Relaxed surfaces of Ho3As5O12 (R3)

Miller indices refer to the conventional cell with roughly a = 14.9 Å, c = 9.1 Å. A slab's termination, or an adsorbate's site, needn't be the most stable one. Unless it was free, the lattice is the bulk crystal's, which may come from another functional.

A (10-10) slab (30 As, 18 Ho and 72 O atoms), relaxed in r2SCAN with the first 40 atoms held:
120
Lattice="9.0947 0 0 0 14.8794 0 0 0 27.571" pbc="T T F"
As 4.487 0.082 11.965
Ho 4.538 11.179 12.086
O 7.296 14.785 12.113
O 2.733 0.03 12.229
Ho 4.334 3.613 12.236
As 4.38 7.44 12.214
O 2.001 3.605 12.739
O 6.534 3.902 12.714
O 6.656 10.996 12.712
O 2.011 11.102 12.657
O 5.033 1.462 12.926
O 5.231 8.875 12.951
O 5.231 6.083 13.088
O 5.043 13.432 13.115
O 0.471 1.335 13.195
Ho 7.366 1.894 13.184
O 0.593 13.533 13.18
Ho 7.57 12.899 13.335
As 7.051 5.433 13.353
As 7.051 9.43 13.382
As 0.988 0.017 14.201
O 8.796 3.718 14.328
O 4.265 11.294 14.33
As 1.455 3.464 14.415
O 8.796 11.132 14.38
O 4.265 3.68 14.493
As 1.455 11.334 14.556
As 1.657 7.026 14.737
O 3.388 7.431 14.764
As 4.689 12.901 14.889
O 8.262 14.8 14.897
O 6.656 5.23 15.044
O 6.534 9.642 15.027
O 6.42 2.213 15.242
O 2.011 5.224 15.164
O 6.42 12.675 15.226
O 2.001 9.812 15.272
Ho 4.538 5.681 15.516
Ho 4.334 9.372 15.517
As 4.689 2.392 15.606
As 1.729 7.381 7.603
O 8.887 7.549 7.637
O 3.739 7.22 8.038
Ho 1.326 3.574 8.192
O 3.621 3.696 8.306
Ho 1.262 11.072 8.256
O 3.547 11.106 8.253
O 8.163 11.127 8.284
O 6.661 6.216 8.359
O 1.911 8.945 8.439
O 8.304 3.265 8.513
As 0.69 14.859 8.453
O 1.701 1.408 8.64
O 6.599 8.955 8.634
O 1.595 13.356 8.712
O 1.621 5.87 8.826
As 7.754 7.379 8.968
Ho 4.279 9.007 9.048
As 4.497 12.351 9.04
As 4.504 2.391 9.138
Ho 4.723 5.652 9.063
As 7.379 10.327 9.584
O 5.623 11.071 9.861
O 5.701 3.56 9.956
As 7.706 3.775 10.071
O 0.318 0.022 10.304
O 1.227 3.88 10.253
O 1.151 10.971 10.322
As 7.617 14.243 10.503
O 3.558 2.248 10.637
O 5.1 7.422 10.597
O 3.637 12.549 10.584
As 1.702 5.535 10.675
O 3.417 5.234 10.87
O 3.327 9.611 10.989
O 8.231 12.703 11.026
O 8.152 2.383 11.058
Ho 1.487 13.057 11.191
Ho 1.377 1.902 11.266
As 1.638 9.742 11.482
As 7.463 7.492 16.261
As 7.199 0.035 16.429
Ho 7.634 3.666 16.351
O 1.243 7.341 16.414
O 5.748 7.446 16.461
Ho 7.438 11.197 16.508
O 5.186 3.701 16.899
O 5.053 10.946 17.028
O 0.468 11.3 17.156
O 8.013 1.384 17.256
O 0.575 3.4 17.278
O 7.895 13.527 17.316
O 8.07 6.004 17.395
O 7.916 8.928 17.364
As 1.853 2.107 17.539
O 3.684 6.032 17.56
Ho 1.477 5.485 17.746
O 3.664 8.903 17.72
Ho 1.291 9.24 17.668
As 1.475 12.559 17.944
O 2.914 3.484 18.146
O 2.629 11.087 18.409
As 4.313 10.53 18.539
O 5.057 1.707 18.64
As 4.671 3.457 18.651
O 7.14 3.883 18.661
As 3.755 7.305 18.776
O 7.221 11.118 18.847
O 2.038 7.332 19.006
O 1.349 1.555 19.085
Ho 8.442 2.186 19.201
As 7.701 5.502 19.186
As 7.603 9.423 19.28
O 5.457 13.883 19.324
O 0.658 12.827 19.42
Ho 7.63 13.228 19.376
O 0.201 4.979 19.545
O 0.164 9.447 19.554
As 5.441 0.523 20.095
O 7.28 0.61 20.118

A (3-2-12) slab (40 As, 24 Ho and 96 O atoms), relaxed in r2SCAN with the first 72 atoms held:
160
Lattice="10.5148 0 0 5.2443 16.6315 0 0 0 29.6477" pbc="T T F"
As 10.267 14.068 11.917
O 12.07 15.988 11.924
O 6.343 2.061 12.006
O 9.459 7.555 11.995
O 3.497 10.338 12.212
O 8.889 10.427 12.332
Ho 5.294 14.238 12.318
Ho 5.328 5.716 12.4
O 6.189 9.575 12.367
O 3.665 1.156 12.517
O 11.337 9.682 12.556
O 4.05 3.924 12.729
As 10.16 6.129 12.735
O 6.97 12.387 12.867
As 7.908 0.201 13.047
Ho 13.045 8.336 13.018
As 8.011 16.412 13.167
Ho 7.783 8.336 13.301
O 6.859 4.303 13.575
O 4.138 12.766 13.591
O 11.433 6.875 13.725
As 10.291 10.484 13.688
Ho 5.211 2.338 13.899
O 14.085 15.268 13.854
O 6.163 7.014 13.989
Ho 5.053 10.736 13.978
O 8.915 6.24 14.146
O 6.389 14.484 14.229
As 10.745 2.034 14.318
O 3.744 6.234 14.338
O 1.535 0.679 14.45
O 6.854 0.706 14.374
O 9.516 9.112 14.444
O 4.19 8.757 14.509
As 7.451 13.145 14.599
As 13.532 13.637 14.62
As 2.539 4.935 14.773
As 7.655 4.965 15.016
O 9.592 1.013 15.157
As 5.01 7.412 15.241
O 6.813 9.332 15.247
O 12.113 9.342 15.209
O 4.201 0.9 15.319
O 6.33 12.036 15.33
O 8.754 3.682 15.536
Ho 10.551 7.582 15.642
O 0.932 2.92 15.691
O 3.632 3.771 15.656
Ho 5.315 15.691 15.723
O 3.652 11.132 15.84
O 6.08 3.026 15.88
O 14.552 13.9 16.052
As 10.147 16.104 16.058
O 12.227 5.732 16.191
Ho 7.788 1.68 16.342
As 7.895 10.177 16.371
As 13.268 9.756 16.491
Ho 2.526 1.681 16.625
O 9.395 6.11 16.914
O 6.845 14.279 16.899
O 6.176 0.219 17.049
As 5.033 3.828 17.012
O 8.828 8.612 17.178
Ho 5.198 12.314 17.223
O 0.906 0.358 17.313
Ho 10.31 4.08 17.301
O 8.902 16.215 17.47
O 11.646 7.828 17.553
As 10.732 12.009 17.641
O 6.841 10.681 17.698
O 14.245 16.209 17.662
O 12.037 10.655 17.773
As 10.071 15.04 7.537
O 11.522 14.178 8.114
O 8.939 13.814 8.269
As 7.941 1.496 8.377
O 14.627 13.794 8.465
O 6.706 6.078 8.728
O 9.618 16.259 8.778
O 7.168 0.14 9.165
O 9.45 1.528 9.202
Ho 5.432 4.421 9.192
Ho 10.447 12.419 9.206
O 8.84 7.91 9.283
O 6.401 16.605 9.288
As 4.92 12.62 9.403
O 6.981 2.707 9.453
Ho 13.154 14.759 9.718
As 8.071 6.486 9.787
O 9.2 10.77 9.8
Ho 7.787 15.063 9.787
As 3.247 7.211 10.027
O 12.054 10.932 10.18
O 4.226 2.63 10.253
O 3.864 5.56 10.283
O 6.155 13.59 10.279
As 10.561 0.603 10.439
Ho 5.418 0.554 10.511
Ho 10.312 9.129 10.586
O 11.407 13.719 10.662
O 14.827 15.777 10.848
O 12.307 7.474 10.933
As 5.738 8.763 10.91
O 14.177 12.818 10.85
O 6.434 4.533 11.013
O 8.989 13.014 11.002
As 7.933 11.525 11.22
As 7.499 3.149 11.286
O 6.808 7.335 11.256
O 9.461 15.486 11.286
As 3.122 2.902 11.556
O 4.285 7.736 11.551
As 12.893 11.595 11.639
O 6.883 15.946 11.937
O 4.308 2.468 17.815
As 2.229 6.525 17.858
As 8.287 7.031 17.965
As 12.962 14.784 18.046
O 9.422 2.064 18.058
O 1.523 2.854 18.283
As 7.744 14.876 18.269
O 6.971 2.511 18.514
As 10.245 0.517 18.583
O 11.62 5.407 18.628
O 9.663 11.041 18.614
O 4.224 10.758 18.709
O 8.894 13.695 18.672
O 14.212 13.701 18.802
O 11.587 12.976 18.875
As 5.141 9.211 19.011
Ho 5.345 0.87 19.087
O 8.949 4.362 19.169
Ho 10.641 9.103 19.302
O 9.321 7.238 19.389
O 6.142 12.91 19.358
O 12.179 15.604 19.417
As 8.337 2.766 19.559
As 2.315 3.394 19.751
Ho 7.695 11.259 19.782
O 3.885 8.125 19.926
O 2.991 1.494 20.032
Ho 13.112 11.66 19.952
O 6.2 9.767 20.254
As 4.957 13.801 20.32
Ho 10.504 5.639 20.406
O 9.355 15.921 20.432
O 12.403 9.703 20.518
Ho 10.328 13.837 20.542
O 11.865 7.253 20.649
As 7.802 16.557 20.637
O 11.479 3.677 20.783
O 9.377 9.957 20.932
O 6.374 0.998 20.971
As 2.693 8.302 21.228
O 4.102 12.629 21.188
As 12.566 16.224 21.342
O 11.305 12.004 21.356
O 8.767 12.478 21.379
O 11.518 15.039 21.941
As 9.885 11.212 22.094

A (10-11) slab (20 As, 12 Ho and 48 O atoms), relaxed in r2SCAN with the first 33 atoms held:
80
Lattice="9.1098 0 0 -3.0416 8.587 0 0 0 30.4494" pbc="T T F"
O 5.184 0.886 12.25
O -0.896 5.13 12.22
O 0.731 0.87 12.301
As 4.796 6.816 13.374
O 4.366 8.492 13.532
As 1.638 1.601 13.611
O 8.106 2.691 13.584
As 7.382 4.303 13.551
O 6.522 6.897 13.64
As 1.725 8.443 13.633
O 2.79 0.11 13.655
O 5.259 0.798 15.045
O 0.719 1.002 15.01
O -0.828 5.175 15.1
Ho 7.573 1.175 15.349
Ho -1.631 7.536 15.517
As 0.962 5.507 15.587
O 0.577 7.192 15.882
O 5.135 7.318 15.937
O 6.587 3.108 15.977
As 4.87 3.463 16.001
Ho 4.714 0.04 17.241
O 4.319 2.293 17.221
O 0.704 4.831 17.212
As 1.584 2.241 17.292
O 5.155 4.786 17.313
O 6.852 0.621 17.429
O 2.871 6.597 17.414
O 1.996 0.475 17.482
Ho -1.462 4.41 17.494
O -1.745 6.593 17.519
As 4.633 6.698 17.522
O -0.219 2.177 17.561
O 5.089 1.309 7.786
As 6.855 1.509 8.081
O 0.234 7.508 8.162
O 2.204 2.702 8.521
Ho 4.302 3.245 8.459
O 6.635 3.255 8.455
As -1.407 7.787 8.491
Ho 1.479 8.538 9.602
O 6.714 0.677 9.679
O -1.764 6.449 9.7
As 4.59 6.565 9.786
O 1.969 0.371 9.947
O 4.713 4.852 9.949
O -0.185 2.279 10.021
Ho -1.283 4.292 10.025
O 0.843 4.828 10.007
O 2.8 6.687 10.04
As 1.602 2.343 10.103
O 4.29 2.126 10.271
As 1.677 5.709 11.203
O 0.714 7.209 11.313
O 6.499 3.053 11.451
O 5.139 7.192 11.479
Ho 7.745 1.165 11.596
Ho -1.426 7.414 11.7
As 4.822 2.723 11.803
As 7.705 1.348 18.763
O 2.107 3.01 18.93
O 0.461 7.421 18.921
O 6.854 2.884 18.965
As -1.376 7.29 19.023
Ho 1.775 5.445 19.057
Ho 4.688 3.151 19.336
O 5.014 0.81 19.512
O -0.973 5.409 19.629
O 3.808 5.169 19.864
As 0.94 8.428 20.48
As 1.823 2.494 20.723
O 1.944 7.036 20.923
O 3.473 2.501 21.106
O 1.361 4.194 21.054
As -1.341 4.507 21.228
O 5.94 4.629 21.169
As 4.665 5.976 21.231
O -0.677 5.683 22.331
Ho 1.549 5.675 22.484
O 3.678 5.502 22.584

A (3-1-21) slab (30 As, 18 Ho and 72 O atoms), relaxed in r2SCAN with the first 40 atoms held:
120
Lattice="9.1098 0 0 -0.0151 14.8609 0 0 0 27.4992" pbc="T T F"
As 1.272 5.079 12.002
Ho 1.354 12.881 11.964
Ho 1.421 1.629 12.109
O 8.656 5.143 12.273
O 3.926 2.216 12.358
O 8.379 2.256 12.394
O 8.591 9.592 12.403
O 8.326 12.472 12.417
O 4.072 12.625 12.39
As 1.198 9.297 12.601
O 6.896 7.364 12.677
O 2.548 14.671 12.687
As 4.271 14.513 12.841
O 1.702 3.707 12.977
As 4.343 3.8 13.04
O 1.749 10.92 13.073
As 4.484 11 13.108
O 6.319 3.591 13.186
As 5.106 7.32 13.265
O 6.287 11.19 13.309
As 7.472 2.278 13.895
As 7.549 12.524 13.97
Ho 7.699 5.527 14.218
O 5.364 8.717 14.334
O 1.003 1.321 14.416
O 5.492 6.008 14.363
O 0.914 8.807 14.399
Ho 7.53 9.223 14.368
O 0.933 5.926 14.474
O 0.881 13.387 14.454
O 3.85 3.69 14.734
O 8.391 3.496 14.806
O 8.381 11.225 14.793
O 3.943 11.267 14.83
Ho 1.536 3.516 15.186
As 1.712 14.768 15.193
Ho 1.423 11.2 15.255
O 3.197 7.29 15.392
As 1.435 7.256 15.536
O 7.813 7.345 15.481
O 8.194 7.368 7.268
As 0.858 7.441 7.631
O 5.669 12.747 7.945
O 5.629 2.062 8.06
Ho 7.299 5.502 8.158
O 5.22 5.565 8.176
Ho 7.202 9.189 8.171
As 7.316 12.917 8.249
As 7.267 1.798 8.283
O 5.115 9.239 8.258
O 7.733 11.189 8.643
O 3.809 14.842 8.613
O 7.82 3.498 8.705
O 0.708 5.909 8.669
O 0.636 8.873 8.694
As 1.399 4.09 8.825
As 1.344 10.837 8.877
As 2.085 14.834 8.943
O 3.115 4.173 9.162
O 3.087 10.756 9.264
As 4.481 5.306 9.73
As 4.383 9.535 9.803
Ho 4.461 12.976 9.776
O 2.244 1.409 10.035
Ho 4.447 1.774 9.961
O 2.261 13.356 9.984
O 7.069 13.323 10.11
O 7.067 1.377 10.15
O 7.181 6.04 10.205
O 7.148 8.727 10.241
O 5.375 3.888 10.323
O 5.363 10.902 10.407
O 0.808 3.91 10.5
O 0.698 11.071 10.45
Ho 7.484 3.713 11
Ho 7.544 10.983 10.982
As 7.942 7.383 11.114
O 0.141 14.748 11.137
O 4.759 14.745 11.155
As 7.525 14.773 11.26
Ho 4.443 5.391 16.23
As 4.243 12.566 16.217
Ho 4.463 9.117 16.36
O 6.905 5.186 16.473
O 6.807 9.741 16.456
O 2.608 2.108 16.608
O 2.569 12.575 16.602
O 2.322 9.712 16.728
As 4.312 1.791 16.778
O 2.277 4.953 16.844
O 0.935 14.772 16.854
As 7.427 6.717 17.074
O 4.812 3.443 17.216
O 5.627 7.306 17.204
O 4.699 11.207 17.217
As 7.262 11.149 17.439
O 0.197 10.995 17.473
O 0.271 3.535 17.659
As 7.612 2.891 17.874
As 1.386 9.794 18.244
Ho 1.484 1.499 18.406
As 1.448 4.789 18.399
Ho 1.312 13.091 18.422
As 7.279 14.717 18.526
O 4.196 1.423 18.613
O 4.16 8.737 18.716
O 8.344 1.453 18.802
O 4.304 5.819 18.802
As 5.178 7.343 19.039
O 6.692 10.627 18.989
O 2.283 11.051 19.126
O 8.466 13.637 19.127
O 2.403 3.544 19.221
O 6.861 3.679 19.213
O 4.377 13.179 19.177
Ho 4.678 3.657 19.282
Ho 4.559 11.051 19.301
O 2.251 14.697 19.454
O 6.209 0.107 19.897
As 4.288 14.756 19.933

A (4-3-11) slab (40 As, 24 Ho and 96 O atoms), relaxed in r2SCAN with the first 82 atoms held:
160
Lattice="10.5148 0 0 -5.2312 16.6191 0 0 0 30.4597" pbc="T T F"
As 7.511 3.038 11.964
O 1.787 7.278 11.989
O 4.391 15.703 11.993
O 6.909 7.398 12.079
As 5.508 8.754 12.137
O 6.491 4.47 12.229
O -1.557 12.763 12.338
O 3.762 12.839 12.312
As 0.261 0.335 12.393
Ho 0.231 9.043 12.389
O 1.095 13.708 12.533
Ho 5.234 0.735 12.563
O 3.682 5.316 12.609
O 6.219 13.546 12.647
O 4.139 2.646 12.811
O 1.631 10.905 12.787
As 8.002 6.514 13.242
As 2.886 6.757 13.272
Ho -2.491 14.73 13.315
Ho 2.771 15.013 13.315
O 6.958 2.27 13.595
O -1.047 10.394 13.691
As 5.066 12.705 13.666
O -4.151 16.22 13.738
Ho 5.213 4.139 14.02
O -1.686 7.931 14.04
Ho 0.086 12.286 13.97
O 1.038 16.156 14.092
O 3.673 0.301 14.323
O 8.973 0.339 14.313
As 0.381 4.474 14.433
O 1.146 8.654 14.419
O 1.626 5.885 14.546
O 6.797 6.077 14.54
O 4.365 14.078 14.553
As 2.517 1.582 14.738
O -0.783 14.267 14.66
As -2.167 9.662 14.799
As 7.89 1.462 15.159
O -0.892 5.464 15.181
O 4.378 5.728 15.32
As 2.266 9.682 15.291
O -3.457 13.922 15.316
O 1.665 14.042 15.405
As 0.263 15.398 15.464
O 3.748 2.864 15.638
O 1.246 11.115 15.555
O 8.945 2.788 15.665
As 5.531 6.979 15.719
Ho 5.501 15.687 15.716
O 1.082 3.733 15.859
Ho -0.01 7.38 15.89
O -1.562 11.961 15.935
O 6.206 3.571 15.973
O 1.618 0.931 16.114
O -1.105 9.29 16.137
Ho 8.011 4.756 16.641
Ho 2.758 5.039 16.642
As 2.758 13.158 16.568
As -2.358 13.401 16.598
O 1.713 8.915 16.921
O 9.455 0.419 17.017
As 5.053 2.731 16.992
O 6.351 6.245 17.064
Ho 0.073 2.312 17.297
Ho -0.031 10.784 17.346
O 1.025 6.181 17.418
O 3.584 14.575 17.366
O -1.572 6.945 17.649
O 3.728 6.984 17.64
O -4.099 15.298 17.745
As 5.652 11.118 17.76
O 4.352 4.103 17.88
O -3.618 12.53 17.872
O 1.553 12.721 17.866
O -0.796 4.292 17.986
As 7.788 8.226 18.064
As 3.103 16.307 18.126
As 2.646 8.107 18.485
O 4.378 12.108 18.507
O 7.044 3.948 18.642
As -2.978 16.327 18.617
As 5.439 7.968 7.746
O 6.509 9.348 8.051
As 7.878 4.659 8.273
O 3.969 8.758 8.503
O -1.097 9.273 8.613
As -3.534 12.92 8.591
O 6.625 0.298 8.821
O 5.222 12.577 8.751
O 8.084 3.046 8.906
O 6.206 4.601 8.921
Ho 5.967 2.399 9.113
O 6.062 7.122 9.171
O -3.668 14.502 9.239
Ho 5.163 10.485 9.34
O 0.996 6.701 9.355
As -0.339 10.533 9.444
O 8.648 5.904 9.465
O 3.325 14.926 9.543
Ho -2.558 8.186 9.788
As 2.757 16.537 9.826
Ho 2.491 8.143 10.035
O -3.395 12.02 10.25
As -2.159 16.229 10.229
O 4.242 3.734 10.252
O 1.009 9.684 10.304
As -0.169 6.023 10.435
Ho 5.117 14.133 10.573
O 3.702 1.235 10.695
Ho 5.356 5.654 10.719
O 6.368 9.478 10.821
O -1.385 10.319 11.024
O 3.659 10.33 11.012
As 0.551 14.428 11.044
O 6.39 2.017 11.125
O -0.871 7.51 11.159
O 4.405 7.663 11.278
O -3.566 16.059 11.289
As 3.15 3.002 11.385
As 2.509 11.599 11.429
O 1.557 15.9 11.377
O -1.018 15.454 11.602
As -2.614 11.459 11.831
O 1.614 4.057 18.698
O 1.255 1.182 18.774
As 0.39 5.433 18.846
O -0.91 12.194 18.843
O -1.527 9.388 18.88
O 3.728 9.423 18.857
Ho 5.401 5.808 19.058
O 6.388 10.387 19.135
Ho 5.387 14.006 19.158
O 9.068 2.082 19.276
O 0.925 10.056 19.338
O 6.837 7.58 19.458
O 4.105 15.908 19.531
As 8.464 3.698 19.599
As -0.067 13.603 19.59
Ho 2.524 11.467 19.684
O -3.699 15.718 20.229
As 2.44 3.373 20.303
As -0.301 9.134 20.3
Ho -2.51 11.517 20.284
Ho 0.09 0.903 20.501
Ho 5.292 9.076 20.475
O 4.279 7.099 20.633
O 1.154 12.881 20.568
O 5.224 4.716 20.946
O 6.04 12.822 20.872
O -1.597 13.563 20.852
O 2.523 5.012 21.014
O 0.991 2.764 21.061
O 4.024 10.903 21.219
O -1.023 16.181 21.243
O -1.012 10.322 21.278
As -2.113 15.069 21.722
As 4.073 5.694 21.774
O 6.508 10.411 21.816
As 5.348 11.717 22.127

A (21-31) slab (30 As, 18 Ho and 72 O atoms), relaxed in r2SCAN with the first 40 atoms held:
120
Lattice="9.1098 0 0 0.0151 14.8609 0 0 0 27.531" pbc="T T F"
As 1.828 2.287 11.964
As 1.797 12.533 12.072
Ho 1.411 9.233 12.183
O 3.545 2.262 12.318
Ho 1.604 5.536 12.289
O 3.521 12.478 12.286
O 8.176 9.653 12.402
O 3.756 5.148 12.542
O 3.618 9.598 12.528
O 8.194 5.201 12.56
O 5.08 14.73 12.732
O 0.454 7.355 12.82
As 7.838 7.089 12.9
As 7.675 11.237 13.025
O 1.277 3.505 13.136
O 5.913 11.129 13.125
O 1.297 11.234 13.129
As 7.652 3.576 13.187
O 5.849 3.845 13.251
As 7.722 14.756 13.822
As 4.587 5.083 14.078
Ho 4.662 12.885 14.149
As 4.004 9.301 14.212
Ho 4.532 1.632 14.251
O 6.787 1.293 14.423
O 2.214 8.813 14.544
O 2.157 13.393 14.535
O 2.218 1.327 14.627
O 2.146 5.932 14.585
O 6.814 13.445 14.551
O 3.81 3.711 14.807
O 3.746 10.924 14.891
O 8.196 11.025 14.936
O 8.065 3.764 14.954
Ho 1.58 11.206 15.312
O 8.874 14.797 15.313
Ho 1.673 3.522 15.389
As 1.314 7.262 15.413
O 4.381 14.674 15.518
As 1.74 14.774 15.567
O 3.856 14.803 7.422
As 2.104 14.815 7.76
O 6.409 5.329 8.04
O 6.402 9.325 8.104
O 6.86 12.917 8.2
Ho 4.865 1.76 8.302
O 6.961 1.82 8.284
Ho 4.774 12.896 8.303
As 4.768 5.508 8.369
As 4.758 9.172 8.416
O 8.407 7.332 8.653
O 2.283 1.515 8.776
O 4.341 3.776 8.792
O 4.304 10.881 8.844
O 2.269 13.292 8.762
As 1.647 3.332 8.899
As 1.595 11.423 8.914
As 1.006 7.339 9.115
O 8.98 11.53 9.066
O 9.038 3.243 9.224
As 7.641 12.668 9.729
As 7.698 2.051 9.829
Ho 7.706 5.53 9.815
Ho 7.647 9.122 9.94
O 0.742 8.832 10.111
O 0.765 5.887 10.177
O 5.023 5.899 10.219
O 5.01 1.305 10.327
O 5.045 8.783 10.278
O 5 13.42 10.303
O 6.803 11.232 10.36
O 6.83 3.482 10.46
O 2.23 3.554 10.605
O 2.076 11.256 10.622
Ho 4.702 3.663 11.085
O 2.803 7.343 11.228
O 7.38 7.263 11.206
Ho 4.716 11.017 11.175
As 4.189 14.773 11.22
As 4.509 7.349 11.403
As 7.861 9.602 16.1
As 7.916 5.136 16.285
Ho 7.494 1.759 16.522
O 5.271 2.273 16.488
O 5.273 12.548 16.542
Ho 7.604 12.842 16.545
O 0.495 5.097 16.616
O 0.424 9.566 16.556
O 0.591 2.214 16.851
O 2.085 7.313 16.977
O 0.677 12.449 16.962
As 4.673 14.06 17.122
O 7.393 3.846 17.335
O 7.285 10.78 17.277
O 6.437 14.737 17.339
O 2.763 3.423 17.536
As 4.8 3.659 17.487
O 2.656 10.989 17.707
As 4.372 10.226 17.964
As 1.502 2.308 18.381
Ho 1.784 5.603 18.538
As 1.509 12.218 18.527
Ho 1.264 8.871 18.569
As 4.819 7.349 18.72
O 7.899 1.284 18.85
O 3.6 8.851 18.939
O 7.734 13.201 18.901
O 5.402 3.142 19.026
O 7.984 8.761 19.135
O 0.655 3.631 19.205
O 3.778 6.087 19.197
As 6.906 14.748 19.19
O 7.528 5.832 19.325
O 0.532 10.98 19.297
O 5.185 11.022 19.254
Ho 7.483 3.729 19.432
Ho 7.365 10.839 19.369
O 0.93 7.114 19.596
As 7.62 7.353 20.24
O 5.784 7.667 20.191

A (01-12) slab (30 As, 18 Ho and 72 O atoms), relaxed in r2SCAN with the first 40 atoms held:
120
Lattice="9.1098 0 0 0 14.8794 0 0 0 27.384" pbc="T T F"
As 1.569 0 12.045
O 4.304 0.009 11.958
Ho 1.605 3.827 12.009
As 1.299 7.358 12.063
Ho 1.396 11.14 12.151
O 8.876 0.079 12.311
O 8.21 3.748 12.642
O 3.603 11.025 12.64
O 8.161 11.162 12.625
O 3.757 3.76 12.694
O 2.023 5.978 12.897
O 2.199 8.887 12.97
O 6.837 13.544 12.973
O 6.782 1.346 13.083
O 2.11 1.357 13.138
Ho 4.699 12.947 13.101
O 1.981 13.444 13.092
As 3.989 9.418 13.226
Ho 4.63 1.759 13.293
As 4.665 5.047 13.464
As 7.614 14.863 13.795
O 1.324 3.538 14.243
O 5.817 3.777 14.247
O 5.898 11.274 14.264
As 7.66 11.416 14.307
As 7.793 3.545 14.355
O 1.282 11.323 14.357
As 7.896 7.853 14.605
O 0.504 7.534 14.761
O 5.173 14.849 14.785
As 1.755 2.007 14.943
O 3.746 5.227 14.976
O 3.731 9.644 14.971
O 3.505 12.677 15.012
As 1.782 12.889 14.952
O 3.48 2.21 15.133
O 8.286 5.067 15.107
O 8.181 9.655 15.081
Ho 1.49 5.545 15.183
Ho 1.565 9.42 15.426
O 5.962 7.32 7.591
As 7.856 7.436 7.622
O 0.788 7.536 7.922
Ho 7.499 11.236 8.041
Ho 7.464 3.597 8.055
O 0.629 3.776 8.127
O 5.28 3.627 8.153
O 0.677 11.144 8.198
O 3.671 8.533 8.254
O 5.388 11.507 8.357
As 6.864 14.832 8.361
O 7.801 1.462 8.452
O 7.874 13.392 8.544
O 3.821 5.85 8.566
O 7.959 5.929 8.726
O 7.813 8.937 8.707
As 1.562 2.508 8.949
Ho 1.57 5.837 8.897
As 4.818 7.466 8.932
Ho 1.75 9.166 8.943
As 1.588 12.436 9.04
As 4.541 4.404 9.503
O 2.751 3.767 9.716
O 2.79 11.24 9.789
As 4.788 11.051 9.941
O 7.343 3.899 10.103
O 7.398 10.932 10.097
O 6.584 14.874 10.208
As 4.749 0.593 10.38
O 0.725 2.341 10.496
O 2.141 7.398 10.47
As 7.878 9.327 10.634
O 0.678 12.592 10.565
O 0.445 5.254 10.698
As 7.837 5.493 10.662
O 0.472 9.622 10.72
O 5.325 2.133 10.929
O 5.286 12.464 10.869
Ho 7.588 12.888 11.057
Ho 7.652 2.02 11.214
As 4.51 7.409 16.165
O 7.374 7.518 16.239
O 2.8 7.445 16.306
Ho 4.612 11.237 16.339
As 4.181 14.815 16.301
Ho 4.471 3.656 16.522
O 2.085 3.851 16.806
O 2.339 11.129 16.837
O 6.616 3.581 17
O 5.005 13.465 17.13
O 4.903 1.333 17.193
O 6.738 11.453 17.166
O 4.97 5.965 17.308
O 5.099 8.901 17.291
O 0.723 8.841 17.407
As 8.051 12.717 17.391
Ho 7.477 5.633 17.534
O 0.751 5.932 17.457
Ho 7.639 9.363 17.643
As 7.617 2.313 17.785
O 9.101 11.354 17.986
O 8.785 3.776 18.25
As 1.359 4.346 18.312
As 0.868 7.519 18.549
As 1.78 11.407 18.487
O 2.149 13.194 18.479
O 4.332 11.022 18.672
O 4.262 3.77 18.77
O 8.265 7.452 18.825
O 7.551 13.332 18.917
O 2.491 1.003 19.149
As 4.799 9.351 19.119
Ho 5.525 12.79 19.09
As 4.712 5.47 19.207
Ho 4.659 1.63 19.271
O 6.794 2.036 19.251
O 6.372 5.382 19.43
O 6.435 9.701 19.463
As 2.457 14.354 19.918
O 4.327 14.32 20.008
